Relaxed structures: P63/mmc Ti(10-10) on Pnma Co2Si(001)

5 cells of Ti(10-10) on 4 of Co2Si(001), with [0001] along [100]; the film is strained by +3.5% and −0.1% in the plane and −1.1% along its normal. The learned potential PET-MAD placed the film on the substrate, for up to three pairs of terminations. DFT then relaxed up to 6 Å on each side of the interface, with the rest of the substrate held and the rest of the film rigid, and the same atoms of each slab alone.

The interface (Co64Si32Ti50), relaxed in r2SCAN+rVV10:
146
Lattice="0 4.7977 0 -14.6371 0 0 0 0 38.4" pbc="T T F"
Co -13.723 1.403 6.907
Co -10.064 1.403 6.907
Co -6.404 1.403 6.907
Co -2.745 1.403 6.907
Si -13.725 3.732 7.059
Si -10.066 3.732 7.059
Si -6.407 3.732 7.059
Si -2.747 3.732 7.059
Co -11.895 0.183 7.822
Co -8.235 0.183 7.822
Co -4.576 0.183 7.822
Co -0.917 0.183 7.822
Co -11.896 2.614 8.177
Co -8.236 2.614 8.177
Co -4.577 2.614 8.177
Co -0.918 2.614 8.177
Si -13.724 1.503 9.091
Si -10.064 1.503 9.091
Si -6.405 1.503 9.091
Si -2.746 1.503 9.091
Co -13.723 3.973 9.353
Co -10.064 3.973 9.353
Co -6.405 3.973 9.353
Co -2.745 3.973 9.353
Co -11.894 0.811 10.193
Co -8.235 0.811 10.193
Co -4.576 0.811 10.193
Co -0.917 0.811 10.193
Si -11.893 3.324 10.476
Si -8.233 3.324 10.476
Si -4.574 3.324 10.476
Si -0.915 3.324 10.476
Co -13.722 2.221 11.292
Co -10.063 2.221 11.292
Co -6.404 2.221 11.292
Co -2.744 2.221 11.292
Co -13.723 4.617 11.725
Co -10.063 4.617 11.725
Co -6.404 4.617 11.725
Co -2.745 4.617 11.725
Si -11.893 0.953 12.491
Si -8.233 0.953 12.491
Si -4.574 0.953 12.491
Si -0.915 0.953 12.491
Co -11.893 3.225 12.777
Co -8.233 3.225 12.777
Co -4.574 3.225 12.777
Co -0.915 3.225 12.777
Co -13.722 1.573 13.682
Co -10.063 1.573 13.682
Co -6.404 1.573 13.682
Co -2.744 1.573 13.682
Si -13.722 3.844 13.968
Si -10.063 3.844 13.968
Si -6.404 3.844 13.968
Si -2.744 3.844 13.968
Co -8.236 0.192 14.741
Co -4.571 0.192 14.742
Co -11.894 0.197 14.76
Co -0.914 0.198 14.762
Co -11.908 2.59 15.19
Co -8.243 2.591 15.176
Co -4.561 2.59 15.177
Co -0.901 2.592 15.195
Si -13.724 1.471 16.036
Si -10.081 1.457 15.978
Si -6.402 1.453 15.96
Si -2.725 1.457 15.98
Co -13.725 3.984 16.262
Co -10.087 3.986 16.281
Co -6.402 3.982 16.265
Co -2.718 3.986 16.286
Co -8.244 0.835 17.116
Co -4.561 0.832 17.12
Co -11.893 0.811 17.197
Co -0.915 0.814 17.206
Si -11.913 3.29 17.41
Si -8.247 3.331 17.365
Si -4.558 3.329 17.366
Si -0.895 3.293 17.425
Co -10.07 2.224 18.293
Co -6.404 2.216 18.25
Co -2.738 2.225 18.299
Co -13.72 2.164 18.415
Co -13.725 4.562 18.672
Co -10.047 4.638 18.817
Co -6.407 4.611 18.752
Co -2.751 4.641 18.836
Si -8.183 0.974 19.336
Si -4.63 0.972 19.338
Si -11.868 1.009 19.484
Si -0.932 1.021 19.501
Co -8.202 3.301 19.631
Co -4.611 3.303 19.631
Co -0.913 3.349 19.741
Co -11.88 3.352 19.716
Ti -9.68 2.132 20.931
Ti -6.41 2.077 20.881
Ti -3.135 2.138 20.924
Ti -13.726 4.719 21.167
Ti -12.357 2.345 21.665
Ti -0.48 2.347 21.723
Ti -7.929 4.473 21.705
Ti -4.893 4.477 21.707
Ti -10.865 4.567 21.718
Ti -1.964 4.573 21.719
Ti -7.877 1.911 23.461
Ti -4.964 1.916 23.464
Ti -10.684 1.811 23.6
Ti -2.184 1.849 23.588
Ti -13.689 1.505 23.684
Ti -12.269 4.122 24.126
Ti -0.601 4.195 24.146
Ti -9.31 4.26 24.239
Ti -6.421 4.282 24.189
Ti -3.537 4.28 24.243
Ti -12.266 1.85 25.936
Ti -9.338 1.85 25.936
Ti -6.411 1.85 25.936
Ti -3.483 1.85 25.936
Ti -0.556 1.85 25.936
Ti -13.73 4.248 26.768
Ti -10.802 4.248 26.768
Ti -7.875 4.248 26.768
Ti -4.947 4.248 26.768
Ti -2.02 4.248 26.768
Ti -13.731 1.855 28.464
Ti -10.804 1.855 28.464
Ti -7.876 1.855 28.464
Ti -4.949 1.855 28.464
Ti -2.021 1.855 28.464
Ti -12.271 4.254 29.254
Ti -9.344 4.254 29.254
Ti -6.416 4.254 29.254
Ti -3.489 4.254 29.254
Ti -0.561 4.254 29.254
Ti -12.269 1.853 30.824
Ti -9.342 1.853 30.824
Ti -6.414 1.853 30.824
Ti -3.487 1.853 30.824
Ti -0.559 1.853 30.824
Ti -13.737 4.254 31.589
Ti -10.81 4.254 31.589
Ti -7.882 4.254 31.589
Ti -4.955 4.254 31.589
Ti -2.027 4.254 31.589

The strained slab of P63/mmc Ti(10-10) alone (Ti50), relaxed in r2SCAN+rVV10:
50
Lattice="0 4.7977 0 -14.6371 0 0 0 0 24" pbc="T T F"
Ti -12.25 1.874 6.686
Ti -9.323 1.874 6.686
Ti -6.395 1.874 6.686
Ti -3.468 1.874 6.686
Ti -0.54 1.874 6.686
Ti -13.714 4.273 7.479
Ti -10.786 4.273 7.479
Ti -7.859 4.273 7.479
Ti -4.931 4.273 7.479
Ti -2.004 4.273 7.479
Ti -13.714 1.875 9.054
Ti -10.787 1.875 9.054
Ti -7.859 1.875 9.054
Ti -4.932 1.875 9.054
Ti -2.004 1.875 9.054
Ti -12.25 4.274 9.894
Ti -9.323 4.274 9.894
Ti -6.396 4.274 9.894
Ti -3.468 4.274 9.894
Ti -0.541 4.274 9.894
Ti -12.25 1.872 11.58
Ti -9.322 1.872 11.58
Ti -6.395 1.872 11.58
Ti -3.468 1.872 11.58
Ti -0.54 1.872 11.58
Ti -13.714 4.271 12.412
Ti -10.786 4.271 12.412
Ti -7.859 4.271 12.412
Ti -4.932 4.271 12.412
Ti -2.004 4.271 12.412
Ti -13.715 1.878 14.108
Ti -10.788 1.878 14.108
Ti -7.86 1.878 14.108
Ti -4.933 1.878 14.108
Ti -2.006 1.878 14.108
Ti -12.255 4.277 14.898
Ti -9.328 4.277 14.898
Ti -6.4 4.277 14.898
Ti -3.473 4.277 14.898
Ti -0.545 4.277 14.898
Ti -12.253 1.876 16.468
Ti -9.326 1.876 16.468
Ti -6.398 1.876 16.468
Ti -3.471 1.876 16.468
Ti -0.543 1.876 16.468
Ti -13.721 4.277 17.233
Ti -10.794 4.277 17.233
Ti -7.867 4.277 17.233
Ti -4.939 4.277 17.233
Ti -2.012 4.277 17.233
